Relaxed point defects in CdSiP2 (I-42d)

Each is one defect in a periodic cell, named by the atoms that it adds and removes. Nearby atoms may have rearranged, and its site needn't be the most stable one. Unless it was free, the lattice is the bulk crystal's, which may come from another functional.

One P vacancy (Cd12P23Si12, charge +3), relaxed in r2SCAN:
47
Lattice="2.8473 -8.5418 -5.2402 2.8473 8.5418 -5.2402 8.5418 -2.8473 5.2402" pbc="T T T"
Cd 5.695 -2.918 -7.936
Cd 5.431 3.051 -7.621
Si 8.768 -0.43 -7.477
P 4.33 1.079 -6.587
P 4.146 -4.515 -6.529
P 7.05 -1.281 -6.491
Si 5.911 -5.301 -5.6
Cd 8.624 -2.941 -5.155
Si 5.719 0.005 -5.184
Si 11.42 0.015 -5.189
Cd 8.548 2.857 -5.214
Si 5.676 5.676 -5.234
P 4.542 4.227 -3.968
P 6.808 -4.321 -3.872
P 12.513 -4.345 -3.887
P 4.512 -1.387 -3.921
P 10.272 -1.422 -3.916
P 6.91 1.41 -3.928
Si 5.751 2.85 -2.671
Cd 8.576 -5.754 -2.641
Si 11.382 -2.874 -2.624
Si 5.664 -2.8 -2.638
Cd 2.814 0.031 -2.641
Cd 8.578 -0.01 -2.603
P 9.915 -3.993 -1.352
P 4.276 1.727 -1.376
P 9.992 -9.643 -1.294
P 7.119 -7.408 -1.272
P 4.292 -3.993 -1.302
P 1.445 -1.653 -1.297
P 7.095 -1.669 -1.331
P 10.002 1.688 -1.318
P 7.15 4.011 -1.344
Cd 11.124 5.518 -0.19
Cd 11.406 -0.051 -0.053
Cd 11.358 -5.574 0.008
Si 8.51 -2.836 -0.034
Cd 5.714 0.045 -0.035
Si 8.546 2.815 -0.04
P 9.697 -7.029 1.285
P 7.361 -4.237 1.298
P 3.971 -1.353 1.255
P 9.708 -1.433 1.259
P 7.38 1.411 1.271
Si 8.543 -0.028 2.532
Si 8.525 -5.641 2.62
Cd 5.706 -2.788 2.602

One P vacancy (Cd12P23Si12, charge -3), relaxed in r2SCAN:
47
Lattice="2.8473 -8.5418 -5.2402 2.8473 8.5418 -5.2402 8.5418 -2.8473 5.2402" pbc="T T T"
Cd 5.69 -2.735 -7.923
P 4.287 -4.481 -6.683
P 7.155 -1.204 -6.47
P 4.262 1.089 -6.482
Si 5.467 -5.939 -5.321
Cd 2.875 2.87 -5.254
Cd 8.486 -2.945 -5.162
Si 5.686 -0.087 -5.212
Cd 3.269 -7.966 -4.919
P 12.594 -4.151 -4.061
P 6.718 -4.441 -3.987
P 6.876 1.399 -3.972
P 4.555 4.3 -3.958
P 4.509 -1.491 -3.905
P 10.262 -1.464 -3.91
Cd 3.065 -6.127 -2.835
Si 5.676 -2.975 -2.66
Si 5.73 2.849 -2.689
Si 5.527 -8.314 -2.584
Cd 8.452 -5.755 -2.616
Si 11.407 -2.906 -2.612
Cd 2.834 0.015 -2.629
Cd 8.556 -0.017 -2.632
P 4.223 -4.122 -1.386
P 4.287 1.751 -1.406
P 7.132 4.042 -1.359
P 10.029 -9.681 -1.295
P 9.945 -4.063 -1.314
P 7.085 -1.748 -1.346
P 9.953 1.729 -1.315
P 7.182 -7.479 -1.219
P 1.378 -1.572 -1.185
Cd 5.616 -0.002 -0.079
Cd 11.365 -5.801 0.014
Cd 5.763 -5.71 -0.031
Si 8.53 -2.855 -0.022
Si 2.859 -2.836 -0.043
Si 8.543 2.908 -0.007
Si 8.641 -8.528 0.099
P 7.334 1.442 1.223
P 7.361 -4.219 1.33
P 9.667 -1.389 1.268
P 3.877 -1.318 1.275
P 9.764 -7.141 1.521
Cd 5.633 -2.69 2.598
Si 8.494 0.064 2.571
Si 8.555 -5.619 2.665

One P vacancy (Cd12P23Si12, charge -1), loosely relaxed in r2SCAN:
47
Lattice="2.8473 -8.5418 -5.2402 2.8473 8.5418 -5.2402 8.5418 -2.8473 5.2402" pbc="T T T"
Cd 5.682 -2.694 -8.058
Si 8.321 -0.084 -7.872
Cd 5.492 2.909 -7.707
P 4.274 -4.393 -6.788
P 4.251 1.053 -6.556
P 7.114 -1.326 -6.434
Si 5.487 -5.72 -5.447
Cd 8.529 -3.012 -5.156
Si 5.687 -0.099 -5.237
Si 11.386 -0.03 -5.248
Cd 2.845 2.824 -5.235
Cd 8.607 2.768 -5.247
Cd 3.883 -7.766 -4.773
P 12.584 -4.112 -4.134
P 6.704 -4.423 -3.977
P 6.839 1.382 -3.969
P 4.556 4.265 -3.973
P 4.483 -1.477 -3.932
P 10.201 -1.438 -3.93
Cd 8.458 -5.763 -2.659
Si 5.671 -2.922 -2.676
Si 11.366 -2.91 -2.694
Si 5.703 2.832 -2.665
Cd 2.812 -0.021 -2.638
Cd 8.525 -0.007 -2.618
P 7.069 -7.502 -1.375
P 9.911 -4.04 -1.372
P 4.232 1.723 -1.39
P 4.286 -4.068 -1.314
P 7.065 -1.727 -1.338
P 9.979 1.699 -1.32
P 7.145 3.978 -1.341
P 10.162 -9.716 -1.111
P 1.416 -1.585 -1.143
Cd 11.377 -5.726 -0.082
Si 8.517 -2.861 -0.034
Si 2.889 -2.846 0
Cd 5.589 -0.006 -0.042
Si 8.564 2.857 0.006
P 7.33 1.408 1.24
P 9.673 -7.076 1.306
P 7.365 -4.258 1.321
P 9.659 -1.426 1.288
P 4.009 -1.455 1.397
Si 8.489 0.034 2.594
Si 8.563 -5.603 2.692
Cd 5.8 -2.784 2.759

One P vacancy (Cd12P23Si12, charge -2, atomic moments summing to 0.4 μB), relaxed in r2SCAN:
47
Lattice="2.8473 -8.5418 -5.2402 2.8473 8.5418 -5.2402 8.5418 -2.8473 5.2402" pbc="T T T"
Cd 5.678 -2.687 -8.065
Si 8.365 -0.101 -7.903
Cd 5.64 2.759 -7.928
P 4.273 -4.389 -6.786
P 7.11 -1.308 -6.452
P 4.238 1.083 -6.527
Si 5.508 -5.72 -5.453
Cd 8.521 -2.992 -5.166
Si 5.67 -0.089 -5.244
Si 11.394 -0.025 -5.229
Cd 2.854 2.833 -5.229
Cd 3.866 -7.588 -4.621
P 12.565 -4.103 -4.125
P 6.716 -4.415 -3.981
P 6.856 1.379 -3.984
P 4.562 4.267 -3.969
P 4.481 -1.472 -3.922
P 10.201 -1.446 -3.918
Si 5.655 -2.938 -2.671
Si 11.371 -2.904 -2.658
Si 5.725 2.831 -2.682
Cd 8.455 -5.757 -2.647
Cd 2.79 -0.02 -2.61
Cd 8.523 -0.011 -2.612
P 7.081 -7.514 -1.373
P 4.244 -4.095 -1.355
P 4.252 1.737 -1.41
P 9.909 -4.046 -1.349
P 7.055 -1.736 -1.339
P 9.963 1.698 -1.306
P 7.144 3.985 -1.34
P 10.159 -9.722 -1.111
P 1.387 -1.59 -1.128
Cd 5.753 -5.759 -0.045
Cd 11.362 -5.752 -0.042
Si 2.883 -2.86 -0.023
Si 8.507 -2.86 -0.025
Cd 5.582 -0.002 -0.046
Si 8.554 2.864 0.017
P 7.322 1.41 1.246
P 7.358 -4.264 1.316
P 9.648 -1.42 1.288
P 9.653 -7.088 1.352
P 4.028 -1.492 1.37
Si 8.481 0.031 2.601
Si 8.554 -5.616 2.693
Cd 5.803 -2.782 2.751

One P vacancy (Cd12P23Si12, charge -4, atomic moments summing to 0.4 μB), loosely relaxed in r2SCAN:
47
Lattice="2.8473 -8.5418 -5.2402 2.8473 8.5418 -5.2402 8.5418 -2.8473 5.2402" pbc="T T T"
Si 8.236 0.022 -8.017
Cd 5.697 -2.855 -7.904
P 4.402 1.151 -6.659
P 4.202 -4.446 -6.6
P 7.145 -1.292 -6.473
Si 5.712 -0.073 -5.272
Cd 2.954 2.806 -5.289
Cd 8.498 -3.036 -5.178
Si 5.095 -5.839 -4.986
Cd 3.494 -8.143 -4.844
P 12.618 -4.201 -4.035
P 10.237 -1.479 -3.965
P 6.926 1.396 -4.034
P 6.651 -4.383 -3.947
P 4.487 -1.406 -3.905
P 4.599 4.234 -3.938
Cd 3.18 -5.731 -3.028
Si 11.439 -2.87 -2.658
Cd 8.564 -0.019 -2.651
Cd 8.426 -5.719 -2.637
Si 5.675 -2.872 -2.629
Si 5.74 2.741 -2.648
Cd 2.872 0.1 -2.517
P 7.082 -7.547 -1.41
P 7.173 3.963 -1.358
P 4.271 -4.035 -1.313
P 9.93 -3.976 -1.343
P 7.072 -1.66 -1.3
P 9.983 1.685 -1.297
P 4.187 1.892 -1.273
P 10.105 -9.731 -1.191
P 1.418 -1.642 -1.229
Cd 5.814 -5.743 -0.109
Cd 5.517 0.076 -0.087
Si 8.552 -8.543 -0.022
Cd 11.309 -5.694 0.011
Si 2.876 -2.859 0.004
Si 8.526 -2.803 -0.008
Si 8.565 2.851 0.021
P 7.378 -4.24 1.311
P 9.696 -1.376 1.292
P 7.322 1.423 1.263
P 9.647 -7.121 1.389
P 3.956 -1.421 1.353
Si 8.553 -5.656 2.649
Si 8.498 0.059 2.619
Cd 5.722 -2.757 2.683

One Cd vacancy (Cd11P24Si12, charge -2), loosely relaxed in r2SCAN:
47
Lattice="2.8473 -8.5418 -5.2402 2.8473 8.5418 -5.2402 8.5418 -2.8473 5.2402" pbc="T T T"
Cd 5.649 -2.756 -7.984
P 4.311 -4.507 -6.592
P 7.115 -1.143 -6.582
P 4.261 1.15 -6.577
Cd 8.549 -2.837 -5.279
Si 5.677 -0.006 -5.263
Si 5.674 -5.714 -5.235
Cd 2.857 -2.869 -5.231
Cd 2.85 2.832 -5.23
P 4.489 -7.253 -4.128
P 12.594 -4.14 -4.092
P 6.854 -4.263 -3.951
P 4.518 -1.406 -3.905
P 10.219 -1.408 -3.943
P 6.846 1.416 -3.944
P 4.552 4.263 -3.936
Cd 2.9 -5.799 -2.756
Si 5.68 -8.514 -2.699
Si 11.399 -2.88 -2.684
Cd 8.54 -5.689 -2.624
Si 5.69 -2.862 -2.632
Cd 8.542 0.004 -2.616
Si 5.698 2.838 -2.625
Si 11.434 2.859 -2.558
Cd 2.753 -0.049 -2.51
P 4.264 -4.047 -1.354
P 7.112 -7.394 -1.334
P 9.978 -4.002 -1.313
P 7.118 -1.711 -1.304
P 4.272 1.69 -1.312
P 9.955 1.687 -1.297
P 7.138 3.985 -1.317
P 10.094 -9.738 -1.143
P 1.323 -1.65 -1.137
Si 8.566 -8.551 -0.039
Cd 5.718 -5.692 -0.001
Si 2.843 -2.856 -0.041
Si 8.552 -2.859 0.016
Cd 5.682 -0.014 0.022
Si 8.561 2.868 0.044
P 9.689 -7.121 1.328
P 7.399 -4.282 1.334
P 4.031 -1.479 1.343
P 9.688 -1.42 1.336
P 7.385 1.414 1.318
Cd 5.797 -2.792 2.733
Si 8.507 -0.009 2.677

One Cd vacancy (Cd11P24Si12, charge -1, atomic moments summing to 0.5 μB), loosely relaxed in r2SCAN:
47
Lattice="2.8473 -8.5418 -5.2402 2.8473 8.5418 -5.2402 8.5418 -2.8473 5.2402" pbc="T T T"
Cd 5.672 -2.758 -7.977
P 4.318 -4.495 -6.585
P 7.111 -1.145 -6.572
P 4.262 1.151 -6.574
Cd 8.544 -2.848 -5.278
Si 5.673 -0.005 -5.256
Si 5.69 -5.708 -5.245
Cd 2.858 -2.859 -5.231
Cd 2.856 2.832 -5.232
P 4.478 -7.229 -4.134
P 12.602 -4.145 -4.086
P 6.852 -4.267 -3.942
P 4.514 -1.406 -3.903
P 10.205 -1.414 -3.938
P 6.852 1.412 -3.945
P 4.55 4.26 -3.932
Si 5.666 -8.525 -2.691
Cd 2.898 -5.791 -2.724
Si 11.401 -2.869 -2.68
Cd 8.543 -5.68 -2.621
Si 5.688 -2.855 -2.631
Cd 8.533 0.002 -2.61
Si 5.694 2.828 -2.631
Cd 8.608 5.689 -2.554
Cd 2.762 -0.048 -2.518
Si 11.439 2.856 -2.546
P 7.118 -7.395 -1.345
P 4.264 -4.039 -1.344
P 9.984 -4.001 -1.317
P 7.118 -1.711 -1.303
P 4.274 1.684 -1.317
P 9.961 1.679 -1.298
P 7.125 3.971 -1.311
P 10.023 -9.721 -1.206
P 1.331 -1.643 -1.134
Si 8.538 -8.532 0
Cd 5.714 -5.694 0.005
Si 2.843 -2.861 -0.026
Si 8.558 -2.854 0.007
Cd 5.691 -0.005 0.011
Si 8.571 2.86 0.035
P 9.703 -7.118 1.333
P 7.419 -4.289 1.327
P 4.031 -1.461 1.336
P 9.703 -1.426 1.332
P 7.383 1.415 1.33
Si 8.549 -0.003 2.666

One Si vacancy (Cd12P24Si11, charge -4), loosely relaxed in r2SCAN:
47
Lattice="2.8473 -8.5418 -5.2402 2.8473 8.5418 -5.2402 8.5418 -2.8473 5.2402" pbc="T T T"
Cd 5.714 -0.016 -10.437
Si 8.558 -0.116 -7.877
Cd 5.792 -2.695 -7.792
Cd 5.604 2.688 -7.754
P 4.29 -4.513 -6.571
P 7.063 -0.918 -6.527
P 4.286 0.981 -6.443
Cd 8.392 -2.708 -5.366
Si 5.7 -5.702 -5.259
Cd 2.912 2.772 -5.33
Si 5.712 5.64 -5.251
Si 11.358 0.018 -5.242
Cd 2.946 -2.786 -5.104
Cd 8.448 2.698 -5.088
P 4.734 -1.402 -4.007
P 10.149 -1.39 -3.98
P 6.634 1.344 -3.985
P 4.583 -7.134 -3.932
P 6.839 -4.272 -3.943
P 12.499 -4.216 -3.881
P 4.527 4.286 -3.909
Si 5.571 -2.888 -2.651
Cd 3.001 -0.087 -2.724
Cd 8.416 0.105 -2.706
Si 5.8 2.854 -2.656
Cd 8.538 -5.666 -2.621
Si 11.361 -2.696 -2.581
Si 11.395 2.832 -2.612
Cd 8.543 5.682 -2.619
P 7.119 -1.767 -1.357
P 9.972 -9.687 -1.299
P 7.126 -7.388 -1.349
P 4.266 -4.115 -1.27
P 9.98 -4.004 -1.302
P 1.454 -1.698 -1.32
P 4.289 1.735 -1.347
P 9.956 1.704 -1.286
P 7.093 4.068 -1.234
Cd 5.747 0.011 -0.112
Si 8.534 -2.866 -0.01
Si 8.553 2.904 0.015
P 4.083 -1.435 1.216
P 9.712 -7.131 1.319
P 7.378 -4.309 1.301
P 9.703 -1.449 1.329
P 7.398 1.428 1.294
Si 8.566 0.001 2.616

One Si vacancy (Cd12P24Si11, charge -3, atomic moments summing to 0.5 μB), loosely relaxed in r2SCAN:
47
Lattice="2.8473 -8.5418 -5.2402 2.8473 8.5418 -5.2402 8.5418 -2.8473 5.2402" pbc="T T T"
Cd 5.714 -0.008 -10.45
Si 8.559 -0.087 -7.903
Cd 5.757 -2.747 -7.848
Cd 5.66 2.749 -7.82
P 4.287 -4.503 -6.572
P 7.032 -0.956 -6.606
P 4.312 1.03 -6.547
Si 5.704 -5.686 -5.268
Cd 8.373 -2.69 -5.305
Si 11.359 0.008 -5.257
Cd 2.925 2.76 -5.253
Si 5.71 5.641 -5.253
Cd 2.936 -2.805 -5.102
Cd 8.455 2.705 -5.077
P 4.59 -7.124 -3.952
P 4.683 -1.397 -3.984
P 10.158 -1.373 -3.951
P 6.651 1.365 -3.959
P 6.822 -4.256 -3.928
P 12.504 -4.241 -3.921
P 4.553 4.266 -3.905
Cd 2.982 -0.078 -2.682
Cd 8.412 0.107 -2.677
Cd 8.531 -5.669 -2.627
Si 5.572 -2.863 -2.632
Si 11.364 -2.766 -2.621
Si 11.396 2.823 -2.593
Si 5.809 2.855 -2.623
P 9.975 -9.692 -1.309
P 7.112 -7.377 -1.342
P 4.281 -4.11 -1.256
P 9.986 -4.022 -1.303
P 7.121 -1.756 -1.344
P 1.445 -1.697 -1.302
P 4.291 1.74 -1.334
P 9.968 1.671 -1.272
P 7.093 4.099 -1.222
Cd 5.74 0.012 -0.091
Si 8.54 -2.871 -0.013
Si 8.541 2.883 -0.004
P 4.073 -1.439 1.225
P 9.691 -7.129 1.309
P 7.397 -4.314 1.308
P 9.705 -1.463 1.336
P 7.4 1.426 1.301
Cd 5.706 -2.864 2.612
Si 8.57 -0.001 2.616

One interstitial P atom (Cd12P25Si12, charge +1), loosely relaxed in r2SCAN:
49
Lattice="2.8473 -8.5418 -5.2402 2.8473 8.5418 -5.2402 8.5418 -2.8473 5.2402" pbc="T T T"
Cd 5.826 -2.887 -7.817
Cd 5.414 3.125 -7.665
P 7.132 -1.095 -6.593
P 4.35 -4.474 -6.515
P 4.25 1.169 -6.486
Si 5.884 -5.605 -5.339
Cd 8.575 -2.79 -5.283
Cd 2.897 -2.788 -5.22
Si 5.729 0.041 -5.243
Cd 2.846 2.877 -5.189
P 4.97 -7.519 -4.614
P 2.85 -7.011 -4.421
P 6.959 1.447 -3.987
P 4.618 4.275 -3.974
P 6.937 -4.226 -3.932
P 4.58 -1.373 -3.918
P 10.26 -1.402 -3.939
P 12.279 -4.562 -3.632
Si 5.733 -8.563 -2.699
Si 5.746 -2.822 -2.658
Si 5.843 2.892 -2.696
Cd 8.613 -5.641 -2.618
Si 11.357 -2.813 -2.565
Cd 8.573 0.014 -2.617
Cd 2.902 0.088 -2.59
Si 11.344 2.897 -2.599
Cd 8.693 5.752 -2.419
P 7.16 -7.373 -1.395
P 4.432 1.773 -1.397
P 4.357 -4.018 -1.344
P 1.516 -1.714 -1.349
P 7.142 -1.673 -1.321
P 9.959 1.705 -1.264
P 7.174 4.023 -1.281
P 9.952 -3.955 -1.244
P 10.208 -9.579 -1.064
Cd 5.651 -0.049 -0.051
Si 8.511 -8.462 0.03
Cd 5.808 -5.676 -0.018
Si 2.957 -2.861 0.002
Si 8.531 -2.798 0.042
Si 8.437 2.741 0.044
Cd 11.134 4.82 0.127
P 9.598 -6.954 1.27
P 9.723 -1.394 1.349
P 7.296 1.306 1.33
P 7.36 -4.186 1.372
P 4.123 -1.492 1.389
Si 8.641 0.068 2.63

One interstitial P atom (Cd12P25Si12, charge +3), loosely relaxed in r2SCAN:
49
Lattice="2.8473 -8.5418 -5.2402 2.8473 8.5418 -5.2402 8.5418 -2.8473 5.2402" pbc="T T T"
Cd 5.698 -0.018 -10.441
Cd 5.701 -2.894 -7.903
Cd 5.668 2.875 -7.851
P 4.236 -4.493 -6.56
P 7.072 -1.166 -6.631
P 4.278 1.144 -6.579
Si 5.692 -0.015 -5.297
Si 5.551 -5.653 -5.204
P 8.558 -5.663 -5.221
Cd 2.858 -2.852 -5.168
Cd 8.524 -2.664 -5.247
Si 11.383 -0.003 -5.196
P 6.901 1.368 -4.005
P 4.519 4.273 -4.032
P 4.501 -7.115 -3.913
P 6.873 -4.318 -3.925
P 12.555 -4.276 -3.91
P 4.591 -1.421 -3.93
P 10.245 -1.438 -3.902
Si 5.709 2.826 -2.877
Cd 2.795 -0.131 -2.72
Si 5.679 -8.529 -2.632
Si 11.385 -2.87 -2.607
Si 5.718 -2.802 -2.59
Cd 8.568 0.005 -2.619
Si 11.386 2.859 -2.61
Cd 8.542 -5.696 -2.282
P 7.115 3.885 -1.37
P 7.08 -7.436 -1.254
P 4.296 -3.997 -1.338
P 1.406 -1.68 -1.294
P 7.182 -1.689 -1.311
P 9.994 1.663 -1.316
P 4.302 1.819 -1.338
P 9.973 -9.695 -1.234
P 9.998 -3.975 -1.22
Si 2.858 -2.846 -0.063
Cd 5.701 -5.661 -0.014
Cd 5.706 -0.158 0.029
Cd 11.388 -0.057 -0.044
Si 8.664 2.794 0.039
Si 8.553 -2.837 0.06
P 9.678 -7.104 1.332
P 7.359 -4.272 1.333
P 3.959 -1.442 1.323
P 7.348 1.463 1.339
P 9.718 -1.391 1.353
Cd 5.774 -2.694 2.542
Si 8.537 -0.042 2.681

One interstitial P atom (Cd12P25Si12, charge -1), relaxed in r2SCAN:
49
Lattice="2.8473 -8.5418 -5.2402 2.8473 8.5418 -5.2402 8.5418 -2.8473 5.2402" pbc="T T T"
Cd 5.695 0.03 -10.426
Cd 5.727 -2.923 -7.81
Si 8.52 0.014 -7.806
Cd 5.604 2.961 -7.697
P 4.31 -4.568 -6.46
P 7.144 -1.22 -6.534
P 4.249 1.133 -6.532
P 7.497 -6.06 -5.342
Si 5.736 -0.004 -5.288
Cd 8.475 -3.009 -5.227
Cd 2.878 2.862 -5.224
Si 5.635 5.73 -5.164
Si 5.499 -5.539 -4.833
P 7.093 1.45 -4.239
P 10.245 -1.482 -3.983
P 4.518 -1.366 -3.986
P 12.598 -4.306 -3.902
P 4.583 4.219 -3.895
P 4.376 -7.093 -3.709
P 6.663 -4.038 -3.645
Si 5.927 2.718 -2.833
Cd 8.499 -5.657 -2.718
Cd 2.743 -0.06 -2.701
Cd 8.573 0.018 -2.719
Si 11.411 -2.867 -2.64
Si 5.608 -2.588 -2.461
P 4.727 1.211 -1.79
P 7.205 -7.413 -1.362
P 7.201 3.966 -1.377
P 10.002 -9.698 -1.304
P 9.969 -4.008 -1.344
P 1.388 -1.673 -1.275
P 9.996 1.671 -1.338
P 4.242 -3.86 -1.232
P 7.206 -1.585 -1.243
Cd 5.874 -5.569 -0.224
Cd 11.396 -5.687 -0.054
Si 8.568 -8.557 0.002
Si 8.596 -2.83 -0.025
Si 8.601 2.833 -0.015
Cd 5.831 -0.068 0.22
P 9.704 -7.087 1.304
P 7.416 -4.217 1.291
P 3.956 -1.372 1.334
P 9.724 -1.391 1.308
P 7.512 1.451 1.396
Si 8.536 -5.671 2.607
Cd 5.701 -2.816 2.607
Si 8.62 0.001 2.671

One interstitial P atom (Cd12P25Si12, charge -3), loosely relaxed in r2SCAN:
49
Lattice="2.8473 -8.5418 -5.2402 2.8473 8.5418 -5.2402 8.5418 -2.8473 5.2402" pbc="T T T"
Cd 5.914 -2.471 -7.809
P 4.333 1.237 -6.639
P 7.325 -1.089 -6.386
P 3.588 -5.121 -5.612
Cd 8.714 -2.99 -5.287
Si 5.734 0.09 -5.296
Cd 2.877 2.826 -5.259
Si 5.657 -5.743 -5.186
Si 11.376 -0.028 -5.245
P 4.622 4.444 -4.081
P 6.861 -4.255 -3.997
P 4.555 -1.341 -4.029
P 12.575 -4.087 -3.91
P 10.16 -1.356 -3.891
P 6.782 1.527 -3.942
P 4.662 -7.273 -3.849
P 1.788 4.058 -3.133
Cd 2.864 -5.613 -2.903
Cd 2.754 0.068 -2.788
Cd 8.531 -5.666 -2.671
Si 5.706 -2.807 -2.744
Si 11.297 2.873 -2.67
Si 5.666 3.045 -2.658
Si 5.857 -8.649 -2.636
Si 11.368 -2.756 -2.631
Cd 8.456 0.097 -2.619
Cd 8.378 5.533 -2.591
P 4.292 -3.975 -1.478
P 4.147 1.806 -1.469
P 9.805 -9.825 -1.373
P 9.932 -3.958 -1.376
P 1.43 -1.661 -1.417
P 7.069 -1.685 -1.369
P 7.176 -7.4 -1.343
P 9.986 1.676 -1.342
P 7.171 3.789 -1.243
Cd 11.462 -5.577 -0.179
Cd 5.637 0.154 -0.162
Cd 5.63 -5.744 -0.122
Si 2.949 -2.781 -0.14
Cd 0.053 0.065 -0.078
Si 8.419 -2.924 -0.038
Si 9.112 2.396 0.625
P 9.59 -6.989 1.224
P 7.245 -4.326 1.248
P 9.511 -1.484 1.199
P 4.147 -1.435 1.201
P 7.286 1.354 1.361
Si 8.523 0.009 2.725

One interstitial P atom (Cd12P25Si12, charge +2, atomic moments summing to 0.5 μB), loosely relaxed in r2SCAN:
49
Lattice="2.8473 -8.5418 -5.2402 2.8473 8.5418 -5.2402 8.5418 -2.8473 5.2402" pbc="T T T"
Cd 5.842 -2.889 -7.817
Cd 5.405 3.131 -7.579
P 7.124 -1.106 -6.564
P 4.331 -4.456 -6.537
P 4.251 1.162 -6.47
Si 5.85 -5.583 -5.374
Cd 8.575 -2.806 -5.261
Cd 2.899 -2.767 -5.224
Si 5.73 0.041 -5.218
Cd 2.84 2.883 -5.19
P 4.852 -7.411 -4.487
P 2.719 -7.035 -4.418
P 6.953 1.449 -3.966
P 4.617 4.272 -3.975
P 6.909 -4.243 -3.937
P 4.581 -1.378 -3.911
P 10.261 -1.403 -3.94
P 12.312 -4.535 -3.66
Si 5.747 -2.823 -2.654
Si 5.818 2.881 -2.682
Si 5.716 -8.571 -2.648
Cd 8.609 -5.641 -2.64
Si 11.366 -2.804 -2.569
Cd 8.576 0.013 -2.614
Cd 2.908 0.095 -2.614
Cd 8.664 5.73 -2.464
P 7.155 -7.359 -1.395
P 1.583 -1.744 -1.39
P 4.4 1.756 -1.38
P 4.385 -4.028 -1.324
P 9.955 -3.963 -1.268
P 7.143 -1.669 -1.322
P 9.984 1.712 -1.281
P 7.163 4.027 -1.289
P 10.191 -9.573 -1.103
Si 8.499 -8.47 0.015
Cd 5.815 -5.683 0.012
Si 2.976 -2.875 0.005
Si 8.542 -2.801 0.021
Cd 5.666 -0.041 -0.041
Si 8.461 2.76 0.013
Cd 11.261 4.74 0.141
P 9.633 -6.983 1.25
P 9.727 -1.398 1.332
P 7.318 1.334 1.313
P 7.394 -4.189 1.367
P 4.098 -1.461 1.384
Si 8.527 -5.654 2.624
Si 8.651 0.072 2.597

One interstitial P atom (Cd12P25Si12, charge +4, atomic moments summing to 0.5 μB), loosely relaxed in r2SCAN:
49
Lattice="2.8473 -8.5418 -5.2402 2.8473 8.5418 -5.2402 8.5418 -2.8473 5.2402" pbc="T T T"
Cd 5.704 -0.035 -10.445
Cd 5.709 -2.894 -7.911
Cd 5.667 2.874 -7.858
P 4.223 -4.477 -6.571
P 7.065 -1.148 -6.65
P 4.275 1.151 -6.569
Si 5.701 -0.003 -5.296
Si 5.528 -5.659 -5.233
Cd 2.853 -2.845 -5.163
Cd 8.523 -2.596 -5.25
Si 11.385 0.002 -5.194
P 8.542 -5.659 -5.143
P 6.879 -4.298 -4
P 6.909 1.38 -4.005
P 4.519 4.264 -4.024
P 4.495 -7.111 -3.926
P 12.557 -4.277 -3.907
P 4.616 -1.439 -3.938
P 10.249 -1.424 -3.893
Si 5.715 2.828 -2.862
Si 5.672 -8.525 -2.655
Cd 2.788 -0.148 -2.75
Si 11.395 -2.861 -2.611
Si 5.73 -2.794 -2.56
Cd 8.571 0.025 -2.622
Cd 8.552 -5.695 -2.272
P 7.088 -7.444 -1.282
P 4.308 -4.009 -1.341
P 1.415 -1.684 -1.302
P 7.208 -1.688 -1.32
P 10.004 1.668 -1.32
P 4.335 1.821 -1.283
P 7.08 3.877 -1.294
P 9.963 -9.708 -1.22
P 9.997 -3.962 -1.229
Si 2.857 -2.864 -0.068
Cd 5.72 -5.668 -0.022
Cd 5.686 -0.222 0.021
Cd 11.386 -0.053 -0.042
Si 8.68 2.798 0.031
Si 8.541 -2.837 0.076
P 9.682 -7.1 1.33
P 7.348 -4.273 1.344
P 3.946 -1.468 1.331
P 7.342 1.423 1.266
P 9.7 -1.371 1.356
Si 8.543 -5.682 2.627
Cd 5.763 -2.699 2.556
Si 8.518 -0.05 2.716

One interstitial Cd atom (Cd13P24Si12, charge +2), loosely relaxed in r2SCAN:
49
Lattice="2.8473 -8.5418 -5.2402 2.8473 8.5418 -5.2402 8.5418 -2.8473 5.2402" pbc="T T T"
Cd 5.688 -2.866 -7.906
P 4.222 -4.486 -6.577
P 7.084 -1.153 -6.623
P 4.284 1.147 -6.572
Si 5.571 -5.666 -5.279
Cd 8.551 -2.703 -5.287
Si 5.697 -0.009 -5.277
Cd 2.872 -2.844 -5.178
Si 11.392 -0.012 -5.214
Cd 2.867 2.804 -5.247
Cd 8.526 2.867 -5.215
Cd 2.855 8.525 -5.23
Cd 8.546 -5.688 -4.888
P 6.746 -4.216 -3.959
P 6.858 1.394 -3.961
P 4.527 4.273 -3.974
P 4.508 -7.107 -3.944
P 12.554 -4.278 -3.946
P 4.571 -1.415 -3.926
P 10.244 -1.433 -3.918
Si 5.672 -8.532 -2.661
Cd 2.8 -0.094 -2.684
Si 5.689 2.837 -2.739
Cd 2.841 -5.678 -2.619
Si 11.408 -2.857 -2.638
Si 5.684 -2.8 -2.564
Cd 8.561 0.02 -2.645
Cd 8.517 -5.667 -2.15
P 4.197 1.708 -1.387
P 7.194 3.973 -1.399
P 9.964 -9.705 -1.271
P 4.277 -4 -1.308
P 1.412 -1.694 -1.308
P 7.184 -1.697 -1.335
P 10.036 1.646 -1.35
P 7.058 -7.449 -1.25
P 10.032 -3.949 -1.227
Si 8.669 2.806 -0.053
Si 2.838 -2.854 -0.03
Si 8.551 -2.829 0.045
Cd 5.692 -0.141 -0.031
P 9.705 -7.114 1.301
P 7.381 -4.27 1.313
P 3.974 -1.431 1.301
P 9.709 -1.405 1.34
P 7.486 1.359 1.26
Si 8.562 -5.696 2.6
Cd 5.741 -2.749 2.559
Si 8.542 -0.042 2.676
